Relaxed structures from a DFT study of a single Cu adatom at an A step (with a square microfacet), with Ru in every second site of its edge, of Cu(111)

They can include metastable forms and reference structures, such as a clean host or a free molecule. Learned potentials proposed many of the starting structures, and made any amorphous part.

A clean slab (Cu78Ru2, net moment 3.3 μB), relaxed in r2SCAN+rVV10 with the first 40 atoms held:
80
Lattice="10.0709 0 0 0 10.3808 0 0 0 23.7" pbc="T T F"
Cu 0 1.221 2
Cu 2.518 1.221 2
Cu 5.035 1.221 2
Cu 7.553 1.221 2
Cu 1.259 9.465 2.432
Cu 3.776 9.465 2.432
Cu 6.294 9.465 2.432
Cu 8.812 9.465 2.432
Cu 0 7.328 2.864
Cu 2.518 7.328 2.864
Cu 5.035 7.328 2.864
Cu 7.553 7.328 2.864
Cu 1.259 5.19 3.295
Cu 3.776 5.19 3.295
Cu 6.294 5.19 3.295
Cu 8.812 5.19 3.295
Cu 0 3.053 3.727
Cu 2.518 3.053 3.727
Cu 5.035 3.053 3.727
Cu 7.553 3.053 3.727
Cu 1.259 0.916 4.159
Cu 3.776 0.916 4.159
Cu 6.294 0.916 4.159
Cu 8.812 0.916 4.159
Cu 0 9.16 4.591
Cu 2.518 9.16 4.591
Cu 5.035 9.16 4.591
Cu 7.553 9.16 4.591
Cu 1.259 7.022 5.022
Cu 3.776 7.022 5.022
Cu 6.294 7.022 5.022
Cu 8.812 7.022 5.022
Cu 0 4.885 5.454
Cu 2.518 4.885 5.454
Cu 5.035 4.885 5.454
Cu 7.553 4.885 5.454
Cu 1.259 2.748 5.886
Cu 3.776 2.748 5.886
Cu 6.294 2.748 5.886
Cu 8.812 2.748 5.886
Cu 0.003 0.597 6.313
Cu 2.514 0.597 6.313
Cu 5.039 0.597 6.313
Cu 7.55 0.597 6.313
Cu 3.776 8.842 6.745
Cu 8.812 8.842 6.745
Cu 1.259 8.855 6.758
Cu 6.294 8.855 6.758
Cu 0 6.702 7.166
Cu 2.518 6.702 7.166
Cu 5.035 6.702 7.166
Cu 7.553 6.702 7.166
Cu 1.259 4.564 7.597
Cu 3.776 4.562 7.602
Cu 6.294 4.564 7.597
Cu 8.812 4.562 7.602
Cu 0.004 2.407 8.007
Cu 2.513 2.407 8.007
Cu 5.04 2.407 8.007
Cu 7.549 2.407 8.007
Cu 3.776 0.247 8.491
Cu 8.812 0.247 8.491
Cu 1.259 0.274 8.558
Cu 6.294 0.274 8.558
Cu 2.519 8.522 8.893
Cu 5.033 8.522 8.893
Cu 7.555 8.522 8.893
Cu 10.069 8.522 8.893
Cu 1.259 6.412 9.302
Cu 3.776 6.406 9.307
Cu 6.294 6.412 9.302
Cu 8.812 6.406 9.307
Cu 2.519 4.307 9.753
Cu 5.034 4.307 9.753
Cu 7.554 4.307 9.753
Cu 10.07 4.307 9.753
Cu 1.259 2.232 10.121
Cu 6.294 2.232 10.121
Ru 3.776 2.118 10.163
Ru 8.812 2.118 10.163

A clean slab (Cu78Ru2, net moment 1.1 μB), relaxed in PBEsol with the first 40 atoms held:
80
Lattice="10.08 0 0 0 10.3902 0 0 0 23.7213" pbc="T T F"
Cu 0 1.222 2.002
Cu 2.52 1.222 2.002
Cu 5.04 1.222 2.002
Cu 7.56 1.222 2.002
Cu 1.26 9.473 2.434
Cu 3.78 9.473 2.434
Cu 6.3 9.473 2.434
Cu 8.82 9.473 2.434
Cu 0 7.334 2.866
Cu 2.52 7.334 2.866
Cu 5.04 7.334 2.866
Cu 7.56 7.334 2.866
Cu 1.26 5.195 3.298
Cu 3.78 5.195 3.298
Cu 6.3 5.195 3.298
Cu 8.82 5.195 3.298
Cu 0 3.056 3.731
Cu 2.52 3.056 3.731
Cu 5.04 3.056 3.731
Cu 7.56 3.056 3.731
Cu 1.26 0.917 4.163
Cu 3.78 0.917 4.163
Cu 6.3 0.917 4.163
Cu 8.82 0.917 4.163
Cu 0 9.168 4.595
Cu 2.52 9.168 4.595
Cu 5.04 9.168 4.595
Cu 7.56 9.168 4.595
Cu 1.26 7.029 5.027
Cu 3.78 7.029 5.027
Cu 6.3 7.029 5.027
Cu 8.82 7.029 5.027
Cu 0 4.889 5.459
Cu 2.52 4.889 5.459
Cu 5.04 4.889 5.459
Cu 7.56 4.889 5.459
Cu 1.26 2.75 5.891
Cu 3.78 2.75 5.891
Cu 6.3 2.75 5.891
Cu 8.82 2.75 5.891
Cu 0.004 0.599 6.32
Cu 2.516 0.599 6.32
Cu 5.043 0.599 6.32
Cu 7.556 0.599 6.32
Cu 1.26 8.868 6.764
Cu 3.78 8.855 6.753
Cu 6.3 8.868 6.764
Cu 8.82 8.855 6.753
Cu 0 6.71 7.172
Cu 2.52 6.71 7.172
Cu 5.04 6.71 7.172
Cu 7.56 6.71 7.172
Cu 1.26 4.571 7.601
Cu 3.78 4.566 7.609
Cu 6.3 4.571 7.601
Cu 8.82 4.566 7.609
Cu 0.008 2.413 8.008
Cu 2.511 2.413 8.008
Cu 5.048 2.413 8.008
Cu 7.551 2.413 8.008
Cu 3.78 0.26 8.509
Cu 8.82 0.26 8.509
Cu 1.26 0.281 8.576
Cu 6.3 0.281 8.576
Cu 2.523 8.533 8.896
Cu 5.036 8.533 8.896
Cu 7.563 8.533 8.896
Cu 10.076 8.533 8.896
Cu 1.26 6.417 9.304
Cu 3.78 6.41 9.311
Cu 6.3 6.417 9.304
Cu 8.82 6.41 9.311
Cu 2.523 4.307 9.755
Cu 5.037 4.307 9.755
Cu 7.563 4.307 9.755
Cu 10.076 4.307 9.755
Ru 3.78 2.146 10.121
Ru 8.82 2.146 10.121
Cu 1.26 2.246 10.137
Cu 6.3 2.246 10.137

A clean slab (Cu78Ru2, net moment 2.5 μB), relaxed in RPBE with the first 40 atoms held:
80
Lattice="10.3891 0 0 0 10.7089 0 0 0 24.4489" pbc="T T F"
Cu 0 1.26 2.063
Cu 2.597 1.26 2.063
Cu 5.194 1.26 2.063
Cu 7.792 1.26 2.063
Cu 1.298 9.764 2.509
Cu 3.896 9.764 2.509
Cu 6.493 9.764 2.509
Cu 9.09 9.764 2.509
Cu 0 7.559 2.954
Cu 2.597 7.559 2.954
Cu 5.194 7.559 2.954
Cu 7.792 7.559 2.954
Cu 1.298 5.354 3.4
Cu 3.896 5.354 3.4
Cu 6.493 5.354 3.4
Cu 9.09 5.354 3.4
Cu 0 3.15 3.845
Cu 2.597 3.15 3.845
Cu 5.194 3.15 3.845
Cu 7.792 3.15 3.845
Cu 1.298 0.945 4.29
Cu 3.896 0.945 4.29
Cu 6.493 0.945 4.29
Cu 9.09 0.945 4.29
Cu 0 9.449 4.736
Cu 2.597 9.449 4.736
Cu 5.194 9.449 4.736
Cu 7.792 9.449 4.736
Cu 1.298 7.244 5.181
Cu 3.896 7.244 5.181
Cu 6.493 7.244 5.181
Cu 9.09 7.244 5.181
Cu 0 5.04 5.627
Cu 2.597 5.04 5.627
Cu 5.194 5.04 5.627
Cu 7.792 5.04 5.627
Cu 1.298 2.835 6.072
Cu 3.896 2.835 6.072
Cu 6.493 2.835 6.072
Cu 9.09 2.835 6.072
Cu 0.003 0.617 6.508
Cu 2.594 0.617 6.508
Cu 5.198 0.617 6.508
Cu 7.788 0.617 6.508
Cu 1.298 9.138 6.965
Cu 3.896 9.128 6.956
Cu 6.493 9.138 6.965
Cu 9.09 9.128 6.956
Cu -0.001 6.913 7.387
Cu 2.598 6.913 7.387
Cu 5.194 6.913 7.387
Cu 7.792 6.913 7.387
Cu 1.298 4.708 7.832
Cu 3.896 4.704 7.838
Cu 6.493 4.708 7.832
Cu 9.09 4.704 7.838
Cu 0.007 2.482 8.256
Cu 2.59 2.482 8.256
Cu 5.201 2.482 8.256
Cu 7.785 2.482 8.256
Cu 1.298 0.284 8.824
Cu 3.896 0.269 8.77
Cu 6.493 0.284 8.824
Cu 9.09 0.269 8.77
Cu 2.6 8.79 9.16
Cu 5.191 8.79 9.16
Cu 7.795 8.79 9.16
Cu 10.386 8.79 9.16
Cu 1.298 6.609 9.587
Cu 3.896 6.605 9.594
Cu 6.493 6.609 9.587
Cu 9.09 6.605 9.594
Cu 2.602 4.436 10.054
Cu 5.19 4.436 10.054
Cu 7.796 4.436 10.054
Cu 10.384 4.436 10.054
Ru 3.896 2.223 10.425
Ru 9.09 2.223 10.425
Cu 1.298 2.308 10.446
Cu 6.493 2.308 10.446
